Relaxed point defects in SSe3Sr4 (Pm-3m)

Each is one defect in a periodic cell, named by the atoms that it adds and removes. Nearby atoms may have rearranged, and its site needn't be the most stable one. Unless it was free, the lattice is the bulk crystal's, which may come from another functional.

Se in place of one Sr atom (S6Se19Sr23, charge -1, atomic moments summing to 0.6 μB), loosely relaxed in r2SCAN+rVV10:
48
Lattice="-6.1884 -6.1884 6.1884 -6.1884 6.1884 6.1884 -6.1884 0 -12.3768" pbc="T T T"
Sr -6.137 -0.038 -9.281
Se -9.273 -3.06 -6.196
Sr -12.317 -2.972 -6.203
Sr -9.246 -0.047 -6.204
S -6.151 -0.005 -6.204
Sr -12.368 2.975 -6.157
Se -9.196 2.992 -6.212
Sr -9.263 -3.125 -3.159
Sr -6.184 -0.002 -3.154
Se -12.351 -3.12 -3.116
Sr -15.439 -3.045 -3.09
Se -9.265 0.005 -3.114
Se -3.069 -0.001 -3.089
Se -12.386 3.052 -3.077
Sr -9.291 3.131 -3.136
Sr -12.405 -0.024 -2.995
Sr -15.46 3.028 -3.041
Se -9.239 -3.11 -0.019
Sr -6.173 -3.123 -0.025
Sr -12.335 -3.031 -0.02
S -12.15 -0.021 -0.003
Sr -9.23 -0.004 -0.032
S -6.19 0.005 -0.018
Sr -3.237 -0.012 0.002
Sr -12.408 2.995 -0.006
Se -9.258 3.096 -0.011
Sr -6.177 3.123 -0.019
Sr -9.278 6.179 0.016
Se -16.803 -0.719 0.354
Sr -12.373 -0.007 2.987
Se -12.36 -3.101 3.083
Sr -9.262 -3.095 3.077
Se -6.178 -3.077 3.066
Se -9.25 0.001 3.072
Sr -6.161 0.008 3.082
Se -3.073 0 3.067
Se -12.348 3.095 3.086
Sr -9.262 3.093 3.079
Se -6.169 3.108 3.107
Se -15.419 0.008 3.187
S -6.467 -5.949 6.097
Se -9.261 -3.111 6.163
S -12.365 -0.001 6.163
Sr -9.28 -0.007 6.152
S -6.176 0.011 6.161
Se -9.265 3.102 6.176
Sr -12.299 0.015 9.228
Se -9.264 -0.008 9.152

Se in place of one Sr atom (S6Se19Sr23, charge -3, atomic moments summing to 0.6 μB), relaxed in r2SCAN+rVV10:
48
Lattice="-6.1884 -6.1884 6.1884 -6.1884 6.1884 6.1884 -6.1884 0 -12.3768" pbc="T T T"
Sr -6.121 0.015 -9.441
Se -9.279 -3.193 -6.194
Sr -12.395 -3.043 -6.151
Sr -9.255 -0.209 -6.214
S -6.096 -0.086 -6.202
Sr -12.324 3.063 -6.184
Se -9.002 2.635 -6.116
Sr -9.28 -3.148 -3.151
Sr -6.194 0.01 -3.173
Sr -9.283 3.198 -3.219
Se -12.37 -3.06 -3.068
Se -9.265 -0.019 -3.099
Se -3.075 0.01 -3.077
Sr -15.451 3.085 -3.066
Se -12.363 3.104 -3.097
Sr -12.378 0.017 -3.037
Sr -15.507 -2.878 -2.846
Se -16.545 -0.993 -0.292
Sr -12.302 -3.074 -0.006
Se -9.221 -3.099 0.023
Sr -6.166 -3.149 0.007
S -12.148 -0.015 -0.011
Sr -9.242 0.004 -0.044
S -6.255 0.008 -0.026
Sr -3.304 0.061 0.029
Sr -12.405 3.01 -0.023
Se -9.271 3.092 -0.033
Sr -6.198 3.174 -0.001
S -0.558 0.336 0.09
Sr -12.416 0.004 2.993
Se -9.266 0.011 3.036
Se -12.339 -3.091 3.1
Sr -9.252 -3.1 3.131
Se -6.176 -3.093 3.095
Sr -6.165 0.001 3.104
Se -3.109 0.026 3.098
Se -12.362 3.103 3.09
Sr -9.278 3.122 3.067
Se -6.234 3.062 3.054
Se -15.431 0.038 3.242
S -12.36 0.018 6.143
Sr -9.298 0.033 6.084
S -6.174 -0.003 6.143
Se -9.285 3.144 6.145
Se -9.351 -3.014 6.221
Sr -15.431 -0.01 6.22
Se -9.163 0.127 8.976
Sr -12.17 -0.026 9.654

Sr in place of one S atom (S5Se18Sr25, charge +2), loosely relaxed in r2SCAN+rVV10:
48
Lattice="-6.1884 -6.1884 6.1884 -6.1884 6.1884 6.1884 -6.1884 0 -12.3768" pbc="T T T"
Sr -9.243 -3.057 -9.248
Sr -6.155 0.006 -9.145
Sr -12.347 -3.124 -6.155
Se -9.258 -3.115 -6.179
S -12.361 -0.235 -6.181
Sr -9.177 -0.069 -6.164
Se -9.251 3.067 -6.167
S -6.154 -0.008 -6.145
Sr -12.188 2.487 -6.008
Sr -15.435 -3.055 -3.054
Se -12.367 -3.118 -3.06
Sr -9.281 -3.102 -3.089
Se -6.172 -3.054 -3.098
Se -9.286 0.006 -3.098
Sr -6.21 0.022 -3.12
Se -12.354 3.073 -3.075
Sr -9.253 3.107 -3.072
Sr -12.36 -0.069 -3.012
Se -2.937 0.011 -2.933
Sr -6.217 -3.01 -0.069
Sr -9.307 -6.165 -0.019
Sr -12.345 -3.109 0.029
Se -9.262 -3.1 0.028
Sr -15.362 0.005 0.021
S -12.384 -0.01 -0.012
Sr -9.374 0.011 -0.01
S -6.42 0.069 0.029
Sr -12.366 3.088 0.015
Se -9.285 3.136 0.026
Sr -6.252 3.178 -0.028
Sr -3.684 0.187 0.162
Sr -12.382 0.014 3.005
Se -12.341 -3.098 3.115
Sr -9.263 -3.067 3.112
Se -6.158 -3.058 3.06
Se -15.458 0 3.105
Se -9.282 0.029 3.091
Sr -6.245 0.006 3.13
Se -3.13 0.038 3.118
Sr -9.307 3.093 3.076
Se -6.181 3.246 3.247
Sr -6.982 5.353 5.407
S -12.338 0.068 5.96
Sr -9.249 0.007 6.131
Se -9.316 -3.057 6.219
Se -9.13 3.245 6.198
Sr -12.22 0.187 8.698
Se -9.264 0.038 9.239

Sr in place of one S atom (S5Se18Sr25, charge +4), relaxed in r2SCAN+rVV10:
48
Lattice="-6.1884 -6.1884 6.1884 -6.1884 6.1884 6.1884 -6.1884 0 -12.3768" pbc="T T T"
Se -9.264 0.035 -9.296
Sr -9.243 -3.058 -9.249
Sr -6.172 0.003 -8.921
Se -9.302 -3.157 -6.186
Sr -12.347 -2.984 -6.159
S -12.372 -0.21 -6.186
Se -9.294 3.133 -6.176
Sr -9.182 -0.064 -6.15
S -6.156 -0.002 -6.067
Sr -12.18 2.468 -5.994
Se -12.376 -3.165 -3.11
Sr -15.436 -3.059 -3.056
Sr -9.28 -3.093 -3.083
Se -6.181 -3.053 -3.093
Se -9.306 0.014 -3.108
Sr -6.238 0.024 -3.081
Se -12.363 3.141 -3.112
Sr -9.25 3.108 -3.07
Sr -12.354 -0.067 -3.018
Se -2.878 0.006 -2.876
Sr -6.237 -3.015 -0.068
Sr -9.287 -6.163 -0.036
Sr -12.335 -3.107 0.04
Se -9.266 -3.109 0.026
Sr -15.156 0.003 0.005
S -12.325 -0.003 -0.033
Sr -9.365 0.012 -0.01
Sr -12.353 3.097 0.027
Se -9.28 3.149 0.016
Sr -6.251 3.174 -0.045
S -6.446 0.063 0.059
Sr -3.75 0.171 0.165
Se -15.526 0.005 3.036
Sr -12.372 0.014 2.989
Sr -9.343 3.056 3.037
Se -12.343 -3.096 3.112
Sr -9.273 -3.066 3.1
Se -6.155 -3.118 3.118
Se -9.269 0.019 3.103
Sr -6.245 -0.01 3.128
Se -6.182 3.292 3.295
Sr -7.086 5.275 5.286
S -12.335 0.061 5.909
Sr -9.254 -0.01 6.125
Se -9.256 -3.117 6.221
Se -9.08 3.291 6.193
Sr -12.226 0.173 8.608
Se -9.314 0.035 9.288

Sr in place of one S atom (S5Se18Sr25, charge +3, atomic moments summing to 0.2 μB), loosely relaxed in r2SCAN+rVV10:
48
Lattice="-6.1884 -6.1884 6.1884 -6.1884 6.1884 6.1884 -6.1884 0 -12.3768" pbc="T T T"
Sr -9.239 -3.054 -9.24
Sr -6.159 0.009 -9.077
Sr -12.341 -3.103 -6.151
Se -9.272 -3.128 -6.178
S -12.361 -0.241 -6.177
Sr -9.175 -0.067 -6.156
Se -9.271 3.098 -6.168
S -6.151 -0.002 -6.129
Sr -12.174 2.465 -5.991
Sr -15.428 -3.054 -3.051
Se -12.368 -3.133 -3.076
Sr -9.279 -3.093 -3.083
Se -6.175 -3.049 -3.097
Se -9.294 0.014 -3.101
Sr -6.225 0.026 -3.11
Se -12.355 3.104 -3.092
Sr -9.248 3.109 -3.067
Sr -12.355 -0.069 -3.009
Se -2.908 0.014 -2.904
Sr -6.229 -3.005 -0.069
Sr -9.297 -6.161 -0.029
Sr -12.343 -3.105 0.032
Se -9.266 -3.1 0.029
Sr -15.302 0.008 0.018
S -12.377 -0.003 -0.018
Sr -9.376 0.013 -0.01
S -6.428 0.071 0.046
Sr -12.363 3.095 0.017
Se -9.284 3.143 0.022
Sr -6.253 3.183 -0.037
Sr -3.711 0.189 0.176
Sr -12.378 0.015 2.999
Se -12.34 -3.096 3.112
Sr -9.267 -3.06 3.106
Se -6.154 -3.082 3.087
Se -15.48 0.005 3.082
Se -9.275 0.026 3.097
Sr -6.245 -0.005 3.138
Se -3.106 0.039 3.105
Sr -9.331 3.068 3.05
Se -6.174 3.264 3.269
Sr -7.073 5.273 5.304
S -12.333 0.07 5.94
Sr -9.242 -0.006 6.128
Se -9.289 -3.084 6.222
Se -9.107 3.262 6.203
Sr -12.21 0.191 8.656
Se -9.282 0.039 9.261

Sr in place of one Se atom (S6Se17Sr25, charge +2), loosely relaxed in r2SCAN+rVV10:
48
Lattice="-6.1884 -6.1884 6.1884 -6.1884 6.1884 6.1884 -6.1884 0 -12.3768" pbc="T T T"
Se -9.139 0.114 -9.265
Sr -5.967 -0.497 -8.847
Se -9.264 -3.034 -6.219
S -12.359 -6.135 -6.13
S -6.158 -0.05 -6.06
Sr -9.209 0.076 -6.123
Sr -12.418 3.147 -6.137
Se -9.305 3.149 -6.118
Sr -13.289 -4.282 -4.265
Sr -9.323 -3.107 -3.08
Se -6.24 -3.123 -3.104
Sr -12.378 -0.153 -3.073
Se -9.293 -0.04 -3.072
Sr -6.198 -0.016 -3.061
Se -3.096 0.032 -3.073
Se -15.491 0.072 -3.062
Se -12.345 2.862 -3.05
Sr -9.209 3.022 -3.053
Se -6.154 3.076 -3.083
Sr -6.213 -3.099 -0.087
Sr -3.215 -0.054 -0.075
Sr -12.364 -3.104 -0.007
Se -9.289 -3.1 -0.004
S -12.382 -0.056 0.023
Sr -9.294 -0.012 0.012
S -6.186 0.046 -0.004
Se -9.284 3.096 0.009
Sr -6.197 3.133 -0.01
Sr -15.449 0.055 0.061
Sr -12.363 2.95 0.071
Se -6.15 -2.995 2.907
Sr -6.202 0.133 2.983
Sr -9.284 -3.074 3.066
Se -15.447 -0.024 3.138
Sr -12.355 -0.032 3.115
Se -9.259 0 3.123
Sr -9.36 3.103 3.085
Se -6.329 3.189 3.109
Sr -3.455 3.323 3.317
Sr -5.985 -2.624 5.729
S -6.146 0.155 6.127
Sr -15.404 0.003 6.245
S -12.339 -0.004 6.21
Sr -9.284 0.058 6.202
Se -9.294 3.118 6.183
Se -9.13 -3.072 6.302
Sr -9.232 3.116 9.233
Sr -12.417 0.1 9.263

Sr in place of one Se atom (S6Se17Sr25, charge +4), loosely relaxed in r2SCAN+rVV10:
48
Lattice="-6.1884 -6.1884 6.1884 -6.1884 6.1884 6.1884 -6.1884 0 -12.3768" pbc="T T T"
Se -9.088 0.164 -9.271
Sr -5.982 -0.552 -8.92
Se -9.312 -3.049 -6.174
S -12.338 0.03 -6.162
Se -9.257 3.137 -6.179
Sr -9.229 0.053 -6.135
S -6.179 0.057 -6.147
S -12.367 -6.012 -6.007
Sr -13.277 -4.202 -4.174
Sr -9.076 -3.089 -3.089
Se -9.322 -0.067 -3.082
Se -15.444 0.002 -3.062
Sr -12.364 0.002 -3.063
Sr -6.179 0.003 -3.062
Se -3.092 0.048 -3.082
Se -12.355 2.872 -3.074
Sr -9.208 3.032 -3.055
Se -6.154 3.091 -2.989
Se -9.337 -3.092 -0.061
Sr -6.195 -3.09 -0.118
Sr -3.22 -0.059 -0.085
S -12.39 -0.09 -0.029
Sr -15.446 0.042 0.049
Sr -9.285 -0.001 0.014
S -6.189 0.048 -0.006
Sr -12.359 2.95 0.049
Se -9.306 3.108 -0.011
Sr -6.223 3.127 0.033
Sr -12.361 -3.085 0.257
Se -6.149 -3.011 2.835
Sr -6.224 0.099 2.976
Sr -9.274 -3.071 3.059
Se -15.496 0.048 3.118
Sr -12.346 -0.021 3.146
Se -9.265 -0.009 3.118
Se -12.354 3.083 3.051
Sr -9.358 3.106 3.08
Se -6.396 3.173 3.145
Sr -3.604 3.284 3.283
Sr -6.019 -2.766 5.616
Sr -15.424 0.01 6.233
S -12.344 -0.002 6.201
Sr -9.286 0.041 6.189
Se -9.275 3.11 6.193
Sr -6.233 3.08 6.229
Se -9.07 -3.087 6.38
Sr -12.425 0.087 9.198
Sr -9.249 3.097 9.224

Sr in place of one Se atom (S6Se17Sr25, charge -2), relaxed in r2SCAN+rVV10:
48
Lattice="-6.1884 -6.1884 6.1884 -6.1884 6.1884 6.1884 -6.1884 0 -12.3768" pbc="T T T"
Sr -6.185 -0.171 -9.292
Se -9.293 -3.095 -6.191
Sr -9.281 -0.002 -6.194
S -6.191 -0.016 -6.157
Sr -3.117 0.002 -6.207
Se -9.261 3.092 -6.206
Sr -12.412 -3.101 -3.087
Sr -9.038 -3.095 -3.125
Se -9.263 0.009 -3.101
Sr -6.181 -0.001 -3.079
Se -3.094 0.014 -3.1
Sr -12.374 0.162 -3.102
Se -12.373 3.09 -3.101
Sr -9.278 3.092 -3.089
Se -6.174 3.093 -2.988
Se -9.311 -3.096 -0.039
Sr -6.176 -3.095 -0.029
Sr -15.466 -0.002 -0.006
S -12.38 0.016 0.033
Sr -9.306 -0.006 -0.019
S -6.187 0 -0.005
Sr -3.07 0.002 0.008
Sr -12.369 3.093 -0.007
Se -9.288 3.093 -0.005
Sr -6.2 3.094 0.022
Sr -12.384 -3.097 0.266
Se -6.199 -3.096 2.984
Sr -9.28 -3.095 3.091
Se -15.451 -0.012 3.087
Sr -12.368 -0.002 3.109
Se -9.282 -0.015 3.089
Sr -6.195 -0.004 3.07
Se -3.107 -0.007 3.09
Se -12.295 3.093 3.091
Sr -9.289 3.093 3.089
Se -6.287 3.093 3.09
Sr -3.367 3.094 3.112
Sr -6.169 -3.096 5.924
S -6.184 0.018 6.144
S -6.183 6.169 6.144
Se -9.249 -3.095 6.222
S -12.376 -0.001 6.183
Sr -9.256 -0.005 6.197
Se -9.275 3.093 6.182
Sr -6.193 3.092 6.186
Sr -12.384 0.001 9.257
Se -9.297 0.006 9.278
Sr -9.284 3.093 9.263

Sr in place of one Se atom (S6Se17Sr25, charge +3, atomic moments summing to 0.2 μB), loosely relaxed in r2SCAN+rVV10:
48
Lattice="-6.1884 -6.1884 6.1884 -6.1884 6.1884 6.1884 -6.1884 0 -12.3768" pbc="T T T"
Se -9.091 0.138 -9.264
Sr -5.985 -0.54 -8.844
Se -9.3 -3.043 -6.19
S -12.335 0.115 -6.213
S -12.359 -6.11 -6.124
S -6.17 -0.007 -6.08
Sr -9.222 0.068 -6.119
Sr -12.416 3.13 -6.143
Se -9.279 3.142 -6.144
Sr -13.252 -4.287 -4.267
Sr -9.214 -3.091 -3.075
Sr -12.37 -0.097 -3.063
Se -15.465 0.039 -3.067
Se -9.306 -0.046 -3.071
Sr -6.192 -0.006 -3.056
Se -3.096 0.041 -3.078
Se -12.352 2.855 -3.055
Sr -9.212 3.03 -3.056
Se -6.155 3.087 -3.049
Sr -6.207 -3.097 -0.099
Sr -3.225 -0.06 -0.084
Se -9.307 -3.095 -0.021
S -12.389 -0.072 0.004
Sr -15.454 0.044 0.048
Sr -9.292 -0.003 0.016
S -6.189 0.054 -0.002
Se -9.296 3.105 -0.001
Sr -6.21 3.137 0.004
Sr -12.361 -3.094 0.111
Sr -12.366 2.942 0.072
Se -6.147 -2.994 2.871
Sr -6.216 0.125 2.98
Sr -9.28 -3.07 3.065
Se -15.49 0.017 3.126
Sr -12.357 -0.025 3.128
Se -9.264 0 3.12
Se -12.403 3.074 3.075
Sr -9.358 3.107 3.082
Se -6.346 3.183 3.117
Sr -3.503 3.299 3.296
Sr -6.01 -2.658 5.665
Sr -15.41 0.007 6.244
S -12.344 0 6.204
Sr -9.29 0.055 6.194
Se -9.287 3.115 6.187
Se -9.083 -3.078 6.341
Sr -12.416 0.096 9.246
Sr -9.241 3.1 9.231

Sr in place of one Se atom (S6Se17Sr25, charge -1, atomic moments summing to 0.3 μB), relaxed in r2SCAN+rVV10:
48
Lattice="-6.1884 -6.1884 6.1884 -6.1884 6.1884 6.1884 -6.1884 0 -12.3768" pbc="T T T"
Sr -6.182 -0.178 -9.293
Se -9.295 -3.096 -6.187
Sr -9.281 -0.002 -6.193
S -6.194 -0.007 -6.172
Sr -3.119 0.004 -6.209
Se -9.254 3.092 -6.213
Sr -12.426 -3.103 -3.08
Sr -9.043 -3.095 -3.109
Se -9.266 0.008 -3.105
Sr -6.181 -0.001 -3.078
Se -3.094 0.013 -3.1
Sr -12.371 0.168 -3.103
Se -12.372 3.09 -3.102
Sr -9.269 3.092 -3.081
Se -6.174 3.093 -2.986
Se -9.299 -3.096 -0.029
Sr -6.172 -3.095 -0.029
Sr -15.469 -0.002 -0.006
S -12.382 0.008 0.02
Sr -9.307 -0.008 -0.021
S -6.186 0 -0.005
Sr -3.067 0.004 0.009
Sr -12.364 3.093 0
Se -9.288 3.092 -0.003
Sr -6.203 3.094 0.023
Sr -12.367 -3.095 0.275
Se -6.197 -3.096 2.986
Sr -9.279 -3.095 3.092
Se -15.454 -0.011 3.083
Sr -12.369 -0.002 3.111
Se -9.281 -0.015 3.088
Sr -6.194 -0.004 3.068
Se -3.1 -0.003 3.094
Se -12.297 3.093 3.087
Sr -9.291 3.093 3.089
Se -6.291 3.093 3.093
Sr -3.375 3.094 3.094
Sr -6.179 -3.094 5.921
Se -9.256 -3.095 6.215
S -12.375 -0.001 6.184
Sr -9.255 -0.006 6.198
S -6.182 0.011 6.155
Se -9.275 3.093 6.181
Sr -6.198 3.093 6.178
Sr -12.383 0.002 9.256
Se -9.291 0.003 9.282
Sr -9.291 3.093 9.256
S -12.369 -0.013 12.343

One Sr vacancy (S12Se36Sr47, charge -2), relaxed in r2SCAN+rVV10:
95
Lattice="6.1884 12.3768 6.1884 6.1884 6.1884 -12.3768 -6.1884 12.3768 -6.1884" pbc="T T T"
Sr 0.062 18.625 -15.469
S 0 12.377 -12.376
Sr 3.106 12.376 -12.369
Sr 0.009 15.482 -12.378
Se 3.096 15.47 -12.368
S -0.009 18.556 -12.367
Sr 3.094 18.624 -12.436
Sr 3.093 24.693 -12.439
Se 3.094 21.659 -12.278
Sr 3.093 9.284 -9.281
Se 6.09 9.283 -9.282
Sr 6.247 12.318 -9.283
Sr -0.001 12.386 -9.271
Se 3.094 12.385 -9.281
Sr -3.092 15.473 -9.284
Se 0.008 15.473 -9.284
Sr 3.094 15.471 -9.282
Se 6.179 15.472 -9.284
Sr 0 18.565 -9.283
Se 3.093 18.556 -9.283
Sr 6.18 18.566 -9.294
Sr 3.092 21.657 -9.281
Se 6.196 21.659 -9.283
Se 3.092 24.761 -9.282
Sr 6.182 24.752 -9.293
Se 6.182 27.847 -9.282
Se -3.094 15.471 -6.287
S 0.001 6.188 -6.189
Sr 3.106 6.197 -6.189
Sr -0.001 9.294 -6.18
Se 3.093 9.284 -6.181
Sr 6.248 9.283 -6.248
S 0.01 12.368 -6.197
Sr 3.094 12.377 -6.189
S 6.179 12.385 -6.179
Se 3.095 15.469 -6.197
Sr 6.19 15.46 -6.198
Se 9.282 15.472 -6.183
S 0.009 18.574 -6.198
Sr 3.082 18.556 -6.188
S 6.188 18.565 -6.189
Sr 9.292 18.567 -6.182
Sr -0.009 21.648 -6.187
Se 3.094 21.658 -6.178
Sr 6.193 21.66 -6.193
Se 9.283 21.66 -6.197
Sr 3.094 24.753 -6.189
Sr -3.092 12.437 -6.127
Sr -0.059 15.471 -6.13
Sr 0.008 6.188 -3.083
Se 3.096 6.197 -3.095
Sr -3.092 9.282 -3.092
Se 0.01 9.282 -3.093
Sr 3.095 9.283 -3.095
Se 6.181 9.281 -3.094
Se -3.093 12.28 -3.094
Sr -0.059 12.436 -3.094
Se 3.095 12.368 -3.096
Sr 6.189 12.368 -3.106
Se 0.098 15.471 -3.095
Sr 3.095 15.469 -3.096
Se 6.199 15.469 -3.095
Sr 9.291 15.471 -3.103
Sr -0.062 18.505 -3.096
Se 3.095 18.573 -3.096
Sr 6.188 18.565 -3.095
Se 9.282 18.556 -3.093
Se 0.006 21.66 -3.095
Sr 3.086 21.659 -3.086
Se 6.178 21.661 -3.094
Se 3.096 24.745 -3.095
Sr -0.061 15.469 -0.061
S -0.009 6.198 -0.009
Sr 0 9.283 0
Se 3.093 9.284 -0.01
S 0.009 12.368 0.009
Sr 3.083 12.378 -0.008
S 6.189 12.377 -0.001
Se 3.094 15.471 0.008
Sr 6.184 15.471 0.004
Se 9.283 15.473 -0.011
S 0.009 18.573 0.009
Sr 3.085 18.563 -0.007
Sr 0 21.659 0
Se 3.095 21.658 -0.007
Sr 0.061 3.096 0.061
Sr 3.095 6.129 0.058
Se 3.093 6.286 3.093
Sr 3.092 9.283 3.091
Se 3.094 12.385 3.094
Sr 6.195 12.379 3.103
Sr 3.094 15.471 3.094
Se 6.18 15.471 3.094
Se 3.095 18.557 3.094
S 6.18 12.368 6.179
